Relaxed surfaces of La4CoSn8 (Pmm2)

Miller indices refer to the conventional cell with roughly a = 4.5 Å, b = 4.6 Å, c = 17.2 Å. A slab's termination, or an adsorbate's site, needn't be the most stable one. Unless it was free, the lattice is the bulk crystal's, which may come from another functional.

A (001) slab (2 Co, 8 La and 16 Sn atoms), relaxed in r2SCAN with the first 8 atoms held:
26
Lattice="4.4829 0 0 0 9.1137 0 0 0 31.7961" pbc="T T F"
La 0 2.278 13.977
La 0 6.835 13.977
Sn 2.241 0 14.877
Sn 2.241 4.557 14.877
Sn 0 0 16.73
Sn 0 4.557 16.73
La 2.241 2.278 17.781
La 2.241 6.835 17.781
Sn 0 2.278 8.67
Sn 0 6.835 8.67
La 2.241 0 8.751
La 2.241 4.557 8.751
Sn 2.241 2.278 11.306
Sn 2.241 6.835 11.306
Sn 0 0 11.351
Sn 0 4.557 11.351
Co 0 0 19.293
Co 0 4.557 19.293
Sn 2.241 0 20.388
Sn 0 2.278 20.362
Sn 2.241 4.557 20.388
Sn 0 6.835 20.362
La 0 0 22.805
La 0 4.557 22.805
Sn 2.241 2.278 22.975
Sn 2.241 6.835 22.975
